Relaxed structures from a DFT study of the B20 CoSi(001) / 7.8 C atoms per nm² / B20 CoSi(001) junction

They can include metastable forms and reference structures, such as a clean host or a free molecule. Learned potentials proposed many of the starting structures, and made any amorphous part.

The stack (C6Co86Si86), relaxed in r2SCAN under constraints:
178
Lattice="8.7648 0 0 0 8.7648 0 0 0 37" pbc="T T F"
Si 0.047 0.868 6.547
Si 4.429 0.868 6.547
Co 0.915 3.106 6.5
Co 5.297 3.106 6.5
Si 0.047 5.25 6.547
Si 4.429 5.25 6.547
Co 0.915 7.488 6.5
Co 5.297 7.488 6.5
Co 2.191 0.915 7.415
Co 6.574 0.915 7.415
Si 3.059 3.059 7.368
Si 7.441 3.059 7.368
Co 2.191 5.297 7.415
Co 6.574 5.297 7.415
Si 3.059 7.441 7.368
Si 7.441 7.441 7.368
Co 0 0 8.691
Co 4.382 0 8.691
Si 0.868 2.238 8.738
Si 5.25 2.238 8.738
Co 0 4.382 8.691
Co 4.382 4.382 8.691
Si 0.868 6.621 8.738
Si 5.25 6.621 8.738
Si 2.238 0.047 9.559
Si 6.621 0.047 9.559
Co 3.106 2.191 9.606
Co 7.488 2.191 9.606
Si 2.238 4.429 9.559
Si 6.621 4.429 9.559
Co 3.106 6.574 9.606
Co 7.488 6.574 9.606
Si 0.043 0.861 10.927
Si 4.428 0.861 10.933
Co 0.908 3.101 10.891
Co 5.292 3.102 10.896
Si 0.047 5.248 10.924
Si 4.43 5.247 10.933
Co 0.91 7.484 10.894
Co 5.293 7.484 10.898
Si 3.063 3.061 11.741
Si 7.438 3.062 11.747
Si 7.438 7.444 11.748
Co 2.187 0.906 11.786
Co 6.575 0.914 11.798
Co 2.196 5.296 11.786
Co 6.57 5.299 11.793
Si 3.062 7.443 11.75
Co 4.386 -0.001 13.095
Si 0.853 2.23 13.106
Si 5.254 2.231 13.121
Co 4.386 4.387 13.099
Co 8.761 4.393 13.074
Si 0.87 6.624 13.114
Si 5.25 6.621 13.141
Co 8.759 8.762 13.085
Si 2.234 0.033 13.927
Si 6.615 0.039 13.949
Co 3.083 2.156 13.95
Si 2.235 4.431 13.906
Si 6.627 4.432 13.93
Co 7.492 2.178 14.006
Co 3.101 6.569 14.011
Co 7.471 6.585 13.999
Co 0.944 3.139 15.273
Co 5.342 3.137 15.293
Si 0.068 5.314 15.288
Co 0.958 7.519 15.306
Co 5.326 7.522 15.344
Si 0.049 0.861 15.353
Si 4.444 0.89 15.366
Si 4.461 5.285 15.39
Si 3.17 3.09 15.98
Si 7.485 3.1 16.117
Co 2.245 5.233 16.15
Co 6.632 0.894 16.248
Co 6.668 5.284 16.234
Si 3.119 7.508 16.154
Si 7.522 7.48 16.184
Co 2.234 0.928 16.266
C 0.339 3.389 17.161
Si 0.906 8.306 17.55
Co 4.404 1.921 17.551
Si 5.397 3.969 17.606
C 1.189 4.41 17.634
Co 4.394 6.214 17.581
Si 5.314 8.388 17.641
Co 0.09 1.667 17.686
Co 0.177 6.118 17.656
C 1.996 1.423 18.243
C 2.4 3.964 18.269
Si 6.615 1.791 18.416
Co 7.621 3.912 18.399
Si 6.658 6.171 18.428
Co 3.098 8.501 18.429
Co 7.541 8.3 18.47
C 2.74 2.609 18.631
C 3.278 5.01 18.747
Si 2.168 6.506 18.655
Co 5.063 4.898 19.682
Co 0.965 0.563 19.776
Co 5.284 0.571 19.809
Si 4.358 2.667 19.812
Si 0.019 2.657 19.905
Si 0.063 7.029 19.864
Si 4.421 7.208 19.881
Si 7.451 0.488 20.644
Si 7.385 4.883 20.605
Si 3.051 0.524 20.725
Co 2.143 2.797 20.733
Co 6.53 2.773 20.653
Si 2.937 4.963 20.727
Co 6.559 7.099 20.667
Co 2.157 7.165 20.804
Co 8.729 1.826 22.014
Co 4.36 1.858 21.998
Si 5.2 4.092 22.009
Co 4.355 6.24 21.983
Co 8.716 6.176 21.958
Si 5.245 8.465 22.046
Si 0.833 4.074 22.055
Si 0.823 8.462 22.068
Si 6.582 1.897 22.848
Si 2.215 1.892 22.883
Co 3.081 4.039 22.929
Co 7.44 4.035 22.883
Si 2.204 6.266 22.899
Si 6.582 6.267 22.851
Co 3.091 8.415 22.924
Co 7.453 8.405 22.901
Co 0.877 0.567 24.197
Co 5.267 0.572 24.186
Si 0.006 2.716 24.238
Si 4.403 2.716 24.24
Co 0.868 4.946 24.196
Co 5.265 4.952 24.185
Si 0.008 7.094 24.242
Si 4.404 7.093 24.243
Si 3.024 0.52 25.066
Si 7.405 0.52 25.058
Co 2.158 2.756 25.098
Co 6.545 2.758 25.09
Si 3.024 4.901 25.066
Si 7.402 4.901 25.052
Co 2.158 7.138 25.097
Co 6.543 7.139 25.094
Co 4.348 1.847 26.382
Co 8.73 1.847 26.382
Si 0.833 4.085 26.429
Si 5.216 4.085 26.429
Co 4.348 6.229 26.382
Co 8.73 6.229 26.382
Si 0.833 8.467 26.429
Si 5.216 8.467 26.429
Si 2.204 1.894 27.249
Si 6.586 1.894 27.249
Si 2.204 6.276 27.249
Si 6.586 6.276 27.249
Co 3.071 4.038 27.296
Co 7.454 4.038 27.296
Co 3.071 8.42 27.296
Co 7.454 8.42 27.296
Co 0.88 0.57 28.573
Co 5.263 0.57 28.573
Si 0.013 2.714 28.62
Si 4.395 2.714 28.62
Co 0.88 4.952 28.573
Co 5.263 4.952 28.573
Si 0.013 7.096 28.62
Si 4.395 7.096 28.62
Si 3.024 0.523 29.44
Si 7.407 0.523 29.44
Si 3.024 4.905 29.44
Si 7.407 4.905 29.44
Co 2.157 2.761 29.488
Co 6.539 2.761 29.488
Co 2.157 7.144 29.488
Co 6.539 7.144 29.488

The stack (C6Co85Si85), relaxed in r2SCAN under constraints:
176
Lattice="8.7648 0 0 0 8.7648 0 0 0 37" pbc="T T F"
Si 0.047 0.868 6.547
Si 4.429 0.868 6.547
Co 0.915 3.106 6.5
Co 5.297 3.106 6.5
Si 0.047 5.25 6.547
Si 4.429 5.25 6.547
Co 0.915 7.488 6.5
Co 5.297 7.488 6.5
Co 2.191 0.915 7.415
Co 6.574 0.915 7.415
Si 3.059 3.059 7.368
Si 7.441 3.059 7.368
Co 2.191 5.297 7.415
Co 6.574 5.297 7.415
Si 3.059 7.441 7.368
Si 7.441 7.441 7.368
Co 0 0 8.691
Co 4.382 0 8.691
Si 0.868 2.238 8.738
Si 5.25 2.238 8.738
Co 0 4.382 8.691
Co 4.382 4.382 8.691
Si 0.868 6.621 8.738
Si 5.25 6.621 8.738
Si 2.238 0.047 9.559
Si 6.621 0.047 9.559
Co 3.106 2.191 9.606
Co 7.488 2.191 9.606
Si 2.238 4.429 9.559
Si 6.621 4.429 9.559
Co 3.106 6.574 9.606
Co 7.488 6.574 9.606
Si 0.047 0.868 10.928
Si 4.428 0.866 10.93
Co 0.91 3.104 10.892
Co 5.292 3.105 10.895
Si 0.043 5.246 10.93
Si 4.427 5.248 10.931
Co 0.909 7.487 10.893
Co 5.29 7.485 10.894
Si 3.059 3.065 11.746
Si 7.439 3.061 11.749
Si 3.055 7.441 11.749
Si 7.438 7.448 11.744
Co 2.189 0.916 11.792
Co 6.571 0.917 11.788
Co 2.184 5.295 11.787
Co 6.573 5.297 11.789
Co 4.375 0.004 13.081
Co 8.76 0.012 13.079
Si 0.87 2.242 13.128
Si 5.252 2.241 13.128
Co 4.382 4.391 13.088
Co 8.758 4.378 13.088
Si 0.861 6.616 13.116
Si 5.244 6.62 13.126
Si 2.234 0.043 13.925
Si 6.615 0.054 13.926
Si 2.236 4.424 13.923
Si 6.609 4.437 13.932
Co 3.096 2.203 13.984
Co 7.483 2.2 13.994
Co 3.091 6.546 13.999
Co 7.473 6.576 13.97
Si 0.055 0.887 15.33
Si 4.443 0.896 15.348
Co 5.325 3.146 15.31
Co 0.961 3.185 15.343
Si 0.019 5.293 15.344
Co 0.921 7.502 15.268
Co 5.319 7.527 15.29
Si 4.436 5.281 15.387
Co 2.255 0.852 16.116
Si 3.151 3.07 16.109
Si 7.493 3.193 16.124
Si 3.116 7.528 16.09
Si 7.492 7.527 16.105
Co 6.609 0.906 16.212
Co 2.255 5.293 16.247
Co 6.605 5.296 16.217
C 1.509 3.517 17.285
Co 0.019 1.891 17.425
Co 0.028 6.287 17.534
Co 4.391 6.298 17.533
Co 4.349 1.866 17.587
Si 5.263 4.033 17.627
Si 5.315 8.41 17.598
Si 0.917 8.459 17.551
C 1.116 4.809 17.795
Si 6.621 1.906 18.345
C 1.551 2.563 18.432
Si 6.606 6.264 18.376
Si 2.278 6.363 18.418
Co 7.546 8.443 18.424
Co 3.111 8.556 18.411
Co 7.546 4.011 18.471
C 2.764 1.813 18.846
C 0.403 2.981 19.248
Co 5.356 0.597 19.729
Si 4.327 2.769 19.739
Co 5.2 4.946 19.701
Co 0.897 4.99 19.678
Si 0.053 7.181 19.785
Si 4.416 7.16 19.768
C 8.517 2.314 20.293
Si 7.501 0.621 20.532
Si 3.05 0.693 20.485
Co 6.619 2.803 20.636
Si 3.017 4.897 20.595
Si 7.406 4.967 20.591
Co 6.58 7.19 20.615
Co 2.17 7.3 20.588
Co 4.378 1.899 21.884
Si 0.94 4.084 21.922
Co 0.034 6.264 21.879
Co 4.371 6.293 21.892
Si 5.274 8.529 21.948
Co 0.071 1.917 22.015
Si 5.248 4.133 21.951
Si 0.926 8.549 21.992
Si 2.24 2 22.731
Si 6.615 1.962 22.799
Co 3.113 4.099 22.813
Co 7.498 4.104 22.827
Si 6.639 6.342 22.759
Si 2.254 6.354 22.755
Co 3.133 8.505 22.819
Co 7.527 8.505 22.783
Co 0.931 0.646 24.126
Co 5.307 0.639 24.094
Si 4.441 2.788 24.142
Co 0.934 5.034 24.088
Co 5.305 5.032 24.094
Si 0.062 7.171 24.135
Si 4.438 7.169 24.137
Si 0.064 2.816 24.184
Si 3.072 0.606 24.961
Si 7.459 0.596 24.961
Co 2.21 2.839 25.014
Co 6.584 2.837 25.012
Si 3.069 4.985 24.969
Si 7.452 4.987 24.961
Co 2.207 7.222 25.003
Co 6.591 7.225 24.988
Co 0.011 1.93 26.29
Co 4.393 1.93 26.29
Si 0.879 4.169 26.337
Si 5.261 4.169 26.337
Co 0.011 6.313 26.29
Co 4.393 6.313 26.29
Si 0.879 8.551 26.337
Si 5.261 8.551 26.337
Si 2.249 1.978 27.158
Si 6.632 1.978 27.158
Co 3.117 4.122 27.205
Co 7.499 4.122 27.205
Si 2.249 6.36 27.158
Si 6.632 6.36 27.158
Co 3.117 8.504 27.205
Co 7.499 8.504 27.205
Co 0.926 0.654 28.482
Co 5.308 0.654 28.482
Si 0.058 2.798 28.529
Si 4.441 2.798 28.529
Co 0.926 5.036 28.482
Co 5.308 5.036 28.482
Si 0.058 7.18 28.529
Si 4.441 7.18 28.529
Si 3.07 0.607 29.349
Si 7.452 0.607 29.349
Si 3.07 4.989 29.349
Si 7.452 4.989 29.349
Co 2.202 2.845 29.396
Co 6.585 2.845 29.396
Co 2.202 7.227 29.396
Co 6.585 7.227 29.396

The stack (C6Co85Si85), relaxed in r2SCAN under constraints:
176
Lattice="8.7648 0 0 0 8.7648 0 0 0 37" pbc="T T F"
Si 0.047 0.868 6.547
Si 4.429 0.868 6.547
Co 0.915 3.106 6.5
Co 5.297 3.106 6.5
Si 0.047 5.25 6.547
Si 4.429 5.25 6.547
Co 0.915 7.488 6.5
Co 5.297 7.488 6.5
Co 2.191 0.915 7.415
Co 6.574 0.915 7.415
Si 3.059 3.059 7.368
Si 7.441 3.059 7.368
Co 2.191 5.297 7.415
Co 6.574 5.297 7.415
Si 3.059 7.441 7.368
Si 7.441 7.441 7.368
Co 0 0 8.691
Co 4.382 0 8.691
Si 0.868 2.238 8.738
Si 5.25 2.238 8.738
Co 0 4.382 8.691
Co 4.382 4.382 8.691
Si 0.868 6.621 8.738
Si 5.25 6.621 8.738
Si 2.238 0.047 9.559
Si 6.621 0.047 9.559
Co 3.106 2.191 9.606
Co 7.488 2.191 9.606
Si 2.238 4.429 9.559
Si 6.621 4.429 9.559
Co 3.106 6.574 9.606
Co 7.488 6.574 9.606
Si 0.046 0.867 10.933
Si 4.432 0.865 10.934
Co 0.907 3.102 10.897
Co 5.295 3.1 10.896
Si 0.04 5.244 10.931
Si 4.431 5.245 10.928
Co 0.908 7.486 10.89
Co 5.295 7.487 10.892
Si 3.059 3.059 11.746
Si 3.057 7.448 11.737
Si 7.442 7.442 11.744
Co 2.189 0.92 11.79
Co 6.576 0.913 11.801
Si 7.437 3.054 11.757
Co 2.183 5.293 11.777
Co 6.573 5.29 11.792
Co 4.385 0.003 13.087
Co 8.748 0.007 13.085
Si 0.856 2.233 13.143
Si 5.26 2.232 13.14
Co 4.39 4.373 13.074
Co 8.74 4.375 13.084
Si 0.856 6.61 13.126
Si 5.255 6.611 13.119
Si 2.223 0.039 13.914
Si 2.238 4.417 13.888
Co 3.102 6.573 13.934
Si 6.626 0.04 13.952
Co 3.097 2.164 13.999
Co 7.48 2.18 14.028
Si 6.607 4.422 13.963
Co 7.473 6.569 13.979
Si 4.472 0.853 15.339
Co 5.313 3.121 15.341
Co 0.917 3.177 15.308
Co 5.314 7.492 15.295
Co 0.891 7.564 15.257
Si 0.029 0.91 15.426
Si 4.412 5.258 15.354
Si 8.727 5.271 15.383
Si 3.126 7.513 16.04
Si 3.216 2.948 16.101
Co 2.144 5.428 16.052
Si 7.465 7.498 16.136
Si 7.493 3.128 16.207
Co 2.242 0.817 16.297
Co 6.604 0.868 16.271
Co 6.569 5.226 16.259
C 1.906 3.838 16.921
Co 4.407 6.221 17.51
Co 8.722 6.24 17.483
Co 4.399 1.723 17.587
Co 8.738 1.866 17.648
Si 5.213 3.936 17.702
Si 5.324 8.312 17.665
Si 0.832 8.354 17.658
C 2.628 1.437 18.109
C 1.254 3.467 18.101
Si 2.306 6.289 18.146
Si 6.554 1.778 18.469
Si 6.563 6.173 18.452
Co 3.08 8.399 18.463
Co 7.446 8.312 18.556
Co 7.382 3.919 18.657
C 1.698 2.287 18.821
C 0.438 4.482 18.789
C 0.979 5.699 19.19
Co 0.824 0.441 19.839
Co 5.168 0.494 19.82
Si 4.181 2.709 19.828
Co 5.144 4.872 19.77
Si 4.279 6.966 19.843
Si 8.591 2.571 20.007
Si 0.012 7.045 20.014
Si 2.903 0.306 20.721
Si 7.275 0.42 20.707
Co 2.001 2.584 20.742
Co 6.453 7.028 20.719
Co 6.368 2.64 20.758
Si 7.175 4.817 20.759
Co 4.18 1.73 21.992
Co 8.606 1.688 22.046
Si 4.979 4.011 21.972
Co 4.227 6.16 21.963
Si 0.772 8.273 22.029
Si 5.08 8.349 22.033
Si 0.766 4.012 22.056
Co 8.575 6.103 22.06
Si 2.061 6.141 22.744
Si 2.075 1.779 22.889
Si 6.435 1.788 22.877
Co 2.932 3.938 22.918
Co 7.324 3.927 22.917
Si 6.422 6.175 22.895
Co 2.926 8.269 22.9
Co 7.32 8.296 22.929
Co 0.754 0.444 24.196
Co 5.111 0.457 24.184
Si 4.245 2.604 24.232
Si 8.645 2.601 24.238
Co 0.732 4.843 24.223
Co 5.105 4.836 24.178
Si 4.248 6.974 24.227
Si 8.643 6.987 24.26
Si 2.873 4.802 25.049
Si 2.885 0.401 25.063
Si 7.263 0.411 25.057
Co 2.018 2.646 25.111
Co 6.391 2.649 25.097
Si 7.257 4.791 25.057
Co 2.015 7.027 25.104
Co 6.387 7.031 25.11
Co 4.201 1.736 26.386
Co 8.583 1.736 26.386
Si 0.686 3.975 26.434
Si 5.068 3.975 26.434
Co 4.201 6.119 26.386
Co 8.583 6.119 26.386
Si 0.686 8.357 26.434
Si 5.068 8.357 26.434
Si 2.057 1.784 27.254
Si 6.439 1.784 27.254
Co 2.924 3.928 27.301
Co 7.307 3.928 27.301
Si 2.057 6.166 27.254
Si 6.439 6.166 27.254
Co 2.924 8.31 27.301
Co 7.307 8.31 27.301
Co 0.733 0.46 28.578
Co 5.115 0.46 28.578
Si 4.248 2.604 28.625
Si 8.63 2.604 28.625
Co 0.733 4.842 28.578
Co 5.115 4.842 28.578
Si 4.248 6.986 28.625
Si 8.63 6.986 28.625
Si 2.877 0.413 29.445
Si 7.259 0.413 29.445
Si 2.877 4.795 29.445
Si 7.259 4.795 29.445
Co 2.009 2.651 29.492
Co 6.392 2.651 29.492
Co 2.009 7.033 29.492
Co 6.392 7.033 29.492

The stack (C6Co84Si84), relaxed in r2SCAN under constraints:
174
Lattice="8.7648 0 0 0 8.7648 0 0 0 37" pbc="T T F"
Si 0.047 0.868 6.547
Si 4.429 0.868 6.547
Co 0.915 3.106 6.5
Co 5.297 3.106 6.5
Si 0.047 5.25 6.547
Si 4.429 5.25 6.547
Co 0.915 7.488 6.5
Co 5.297 7.488 6.5
Co 2.191 0.915 7.415
Co 6.574 0.915 7.415
Si 3.059 3.059 7.368
Si 7.441 3.059 7.368
Co 2.191 5.297 7.415
Co 6.574 5.297 7.415
Si 3.059 7.441 7.368
Si 7.441 7.441 7.368
Co 0 0 8.691
Co 4.382 0 8.691
Si 0.868 2.238 8.738
Si 5.25 2.238 8.738
Co 0 4.382 8.691
Co 4.382 4.382 8.691
Si 0.868 6.621 8.738
Si 5.25 6.621 8.738
Si 2.238 0.047 9.559
Si 6.621 0.047 9.559
Co 3.106 2.191 9.606
Co 7.488 2.191 9.606
Si 2.238 4.429 9.559
Si 6.621 4.429 9.559
Co 3.106 6.574 9.606
Co 7.488 6.574 9.606
Si 0.046 0.861 10.928
Si 4.43 0.865 10.932
Co 0.911 3.102 10.889
Co 5.289 3.105 10.895
Si 0.047 5.247 10.927
Si 4.428 5.246 10.938
Co 0.912 7.482 10.889
Co 5.293 7.482 10.894
Si 7.434 3.058 11.748
Si 3.056 7.439 11.749
Si 7.439 7.438 11.747
Co 2.191 0.909 11.784
Co 6.572 0.914 11.79
Si 3.056 3.059 11.753
Co 2.192 5.295 11.785
Co 6.57 5.292 11.797
Si 0.85 2.221 13.1
Si 5.25 2.242 13.135
Co 4.369 4.384 13.098
Co 8.743 4.384 13.064
Si 0.864 6.611 13.125
Si 5.244 6.611 13.136
Co 4.373 8.763 13.075
Co 8.757 8.761 13.075
Si 2.244 0.04 13.932
Si 6.622 0.049 13.93
Si 2.23 4.444 13.935
Co 3.099 2.175 13.99
Co 7.472 2.187 13.988
Si 6.617 4.428 13.959
Co 3.093 6.569 14.004
Co 7.487 6.576 13.977
Co 0.915 3.1 15.167
Si 4.434 0.899 15.337
Co 5.295 3.144 15.308
Co 0.924 7.544 15.263
Co 5.289 7.547 15.268
Si 0.052 0.929 15.383
Si 0.036 5.226 15.362
Si 4.393 5.285 15.412
Si 3.033 3.167 16.118
Si 7.494 7.534 16.091
Co 2.21 0.948 16.238
Co 6.608 0.945 16.203
Si 7.558 3.126 16.185
Co 2.17 5.256 16.222
Co 6.626 5.279 16.174
Si 3.045 7.451 16.2
Co 4.358 1.952 17.517
Co 0.071 6.243 17.502
Co 4.512 6.32 17.479
Si 0.917 8.347 17.541
Si 5.333 8.426 17.549
Si 5.273 4.073 17.563
C 1.28 4.716 17.773
C 2.528 1.754 17.963
Si 6.893 1.915 18.314
Si 6.674 6.274 18.299
Co 7.553 8.45 18.347
Co 7.66 4.054 18.395
Co 3.064 8.626 18.361
C 0.879 3.612 18.504
C 1.514 2.361 18.816
Co 5.369 0.608 19.646
Si 4.585 2.804 19.64
Co 5.306 4.977 19.644
Si 4.449 7.128 19.639
C 1.743 0.241 19.705
Co 1.002 5.122 19.672
Si 0.082 7.157 19.662
C 1.174 1.534 19.933
Si 7.515 0.652 20.434
Co 6.653 2.839 20.533
Si 7.551 4.93 20.51
Si 3.092 5.006 20.475
Co 6.638 7.21 20.534
Si 3.375 0.534 20.61
Co 2.194 7.337 20.558
Co 0.239 1.852 21.652
Si 1.033 4.082 21.747
Co 4.473 1.975 21.809
Co 0.108 6.319 21.815
Co 4.469 6.322 21.821
Si 5.344 4.17 21.867
Si 5.402 8.541 21.897
Si 0.994 8.505 22.023
Si 2.331 2.036 22.639
Si 6.784 1.98 22.657
Co 3.208 4.126 22.725
Co 7.637 4.094 22.705
Si 2.345 6.343 22.687
Si 6.736 6.348 22.671
Co 7.613 8.526 22.72
Co 3.23 8.509 22.762
Co 1.035 0.681 24.046
Co 5.425 0.677 24.001
Si 0.174 2.806 24.04
Co 1.031 5.024 23.989
Co 5.418 5.044 24.01
Si 4.552 2.813 24.054
Si 0.15 7.167 24.067
Si 4.548 7.183 24.062
Si 3.181 0.625 24.882
Si 7.557 0.615 24.879
Co 6.7 2.849 24.914
Co 2.312 2.854 24.916
Si 3.172 4.995 24.879
Si 7.568 4.985 24.863
Co 2.306 7.23 24.916
Co 6.695 7.229 24.909
Co 0.12 1.941 26.2
Co 4.503 1.941 26.2
Si 0.988 4.179 26.247
Si 5.37 4.179 26.247
Co 0.12 6.323 26.2
Co 4.503 6.323 26.2
Si 0.988 8.561 26.247
Si 5.37 8.561 26.247
Si 2.359 1.988 27.067
Si 6.741 1.988 27.067
Co 3.226 4.132 27.114
Co 7.609 4.132 27.114
Si 2.359 6.37 27.067
Si 6.741 6.37 27.067
Co 3.226 8.514 27.114
Co 7.609 8.514 27.114
Co 1.035 0.664 28.391
Co 5.417 0.664 28.391
Si 0.167 2.808 28.438
Si 4.55 2.808 28.438
Co 1.035 5.046 28.391
Co 5.417 5.046 28.391
Si 0.167 7.191 28.438
Si 4.55 7.191 28.438
Si 3.179 0.617 29.259
Si 7.561 0.617 29.259
Co 2.312 2.855 29.306
Co 6.694 2.855 29.306
Si 3.179 4.999 29.259
Si 7.561 4.999 29.259
Co 2.312 7.238 29.306
Co 6.694 7.238 29.306

The stack (C6Co85Si85), relaxed in r2SCAN under constraints:
176
Lattice="8.7648 0 0 0 8.7648 0 0 0 37" pbc="T T F"
Si 0.047 0.868 6.547
Si 4.429 0.868 6.547
Co 0.915 3.106 6.5
Co 5.297 3.106 6.5
Si 0.047 5.25 6.547
Si 4.429 5.25 6.547
Co 0.915 7.488 6.5
Co 5.297 7.488 6.5
Co 2.191 0.915 7.415
Co 6.574 0.915 7.415
Si 3.059 3.059 7.368
Si 7.441 3.059 7.368
Co 2.191 5.297 7.415
Co 6.574 5.297 7.415
Si 3.059 7.441 7.368
Si 7.441 7.441 7.368
Co 0 0 8.691
Co 4.382 0 8.691
Si 0.868 2.238 8.738
Si 5.25 2.238 8.738
Co 0 4.382 8.691
Co 4.382 4.382 8.691
Si 0.868 6.621 8.738
Si 5.25 6.621 8.738
Si 2.238 0.047 9.559
Si 6.621 0.047 9.559
Co 3.106 2.191 9.606
Co 7.488 2.191 9.606
Si 2.238 4.429 9.559
Si 6.621 4.429 9.559
Co 3.106 6.574 9.606
Co 7.488 6.574 9.606
Si 0.042 0.861 10.93
Si 4.432 0.863 10.932
Co 0.909 3.102 10.893
Co 5.293 3.1 10.893
Si 0.045 5.248 10.927
Si 4.431 5.247 10.931
Co 0.907 7.485 10.893
Co 5.296 7.485 10.898
Si 3.062 3.059 11.741
Si 7.438 3.059 11.744
Si 3.059 7.442 11.746
Co 2.187 0.91 11.783
Co 6.577 0.907 11.799
Co 2.191 5.297 11.782
Co 6.572 5.299 11.793
Si 7.439 7.44 11.757
Si 0.854 2.228 13.112
Si 5.257 2.234 13.126
Co 4.387 4.383 13.085
Co 8.75 4.393 13.075
Si 0.856 6.616 13.125
Si 5.256 6.62 13.136
Co 4.385 8.761 13.085
Co 8.753 8.763 13.093
Si 2.228 0.041 13.916
Si 2.235 4.419 13.895
Si 6.617 4.432 13.933
Si 6.624 0.041 13.968
Co 3.106 2.157 13.965
Co 7.469 2.192 13.982
Co 3.089 6.572 13.982
Co 7.486 6.576 14.032
Co 0.925 3.119 15.209
Si 4.447 0.891 15.338
Co 5.322 3.152 15.309
Co 0.926 7.541 15.319
Co 5.318 7.508 15.322
Si 0.037 0.911 15.362
Si 0.064 5.273 15.366
Si 4.457 5.284 15.352
Si 3.099 3.116 16.038
Si 7.516 3.18 16.105
Co 2.244 5.257 16.129
Si 3.097 7.519 16.089
Co 6.584 0.892 16.235
Co 6.635 5.297 16.245
Si 7.523 7.482 16.233
Co 2.236 0.913 16.294
Co 4.347 1.915 17.544
Co 8.744 1.919 17.475
Si 5.249 4.046 17.63
Co 4.244 6.213 17.56
Si 0.831 8.246 17.572
Si 5.25 8.38 17.612
C 1.617 4.588 17.706
C 2.563 1.615 18.043
C 0.843 3.508 18.146
C 2.302 5.707 18.11
Si 6.675 6.232 18.336
Si 6.604 1.894 18.367
Co 7.479 8.4 18.426
Co 7.604 4.007 18.476
Co 3.024 8.494 18.47
C 1.74 6.894 18.722
C 1.598 2.377 18.796
Co 5.28 0.622 19.735
Si 4.349 2.826 19.729
Co 5.267 4.988 19.714
Co 0.883 0.726 19.768
Si 4.427 7.134 19.758
Si 0.072 7.193 19.78
Si 8.721 2.801 19.955
Si 3.056 0.593 20.638
Si 7.418 0.581 20.609
Si 3.073 4.932 20.55
Si 7.406 4.994 20.571
Co 2.179 7.201 20.609
Co 6.553 7.195 20.63
Co 6.522 2.816 20.651
Co 2.155 2.86 20.675
Co 4.353 1.912 21.927
Co 4.357 6.289 21.925
Co 8.753 6.269 21.875
Co 8.741 1.901 21.984
Si 5.222 4.146 21.971
Si 0.874 4.168 22.004
Si 0.847 8.518 21.974
Si 5.226 8.519 21.967
Si 2.225 1.944 22.824
Si 6.587 1.955 22.801
Co 7.47 4.109 22.83
Si 2.216 6.311 22.781
Si 6.6 6.332 22.787
Co 3.078 8.458 22.831
Co 7.468 8.463 22.831
Co 3.096 4.086 22.862
Co 0.895 0.616 24.131
Co 5.271 0.621 24.116
Co 0.885 5.017 24.136
Co 5.278 5.012 24.12
Si 0.024 2.778 24.179
Si 4.411 2.77 24.177
Si 4.408 7.15 24.169
Si 0.026 7.157 24.171
Si 3.038 0.571 24.993
Si 7.418 0.575 24.988
Co 2.173 2.813 25.036
Co 6.555 2.813 25.027
Si 3.036 4.961 24.995
Si 7.415 4.961 24.99
Co 2.172 7.193 25.023
Co 6.554 7.197 25.026
Co 4.36 1.903 26.315
Co 8.743 1.903 26.315
Co 4.36 6.285 26.315
Co 8.743 6.285 26.315
Si 0.846 4.141 26.362
Si 5.228 4.141 26.362
Si 0.846 8.524 26.362
Si 5.228 8.524 26.362
Si 2.216 1.95 27.182
Si 6.599 1.95 27.182
Co 3.084 4.094 27.229
Co 7.466 4.094 27.229
Si 2.216 6.332 27.182
Si 6.599 6.332 27.182
Co 3.084 8.477 27.229
Co 7.466 8.477 27.229
Co 0.893 0.626 28.506
Co 5.275 0.626 28.506
Co 0.893 5.009 28.506
Co 5.275 5.009 28.506
Si 0.025 2.77 28.553
Si 4.408 2.77 28.553
Si 0.025 7.153 28.553
Si 4.408 7.153 28.553
Si 3.037 0.579 29.373
Si 7.419 0.579 29.373
Co 2.169 2.818 29.421
Co 6.552 2.818 29.421
Si 3.037 4.962 29.373
Si 7.419 4.962 29.373
Co 2.169 7.2 29.421
Co 6.552 7.2 29.421
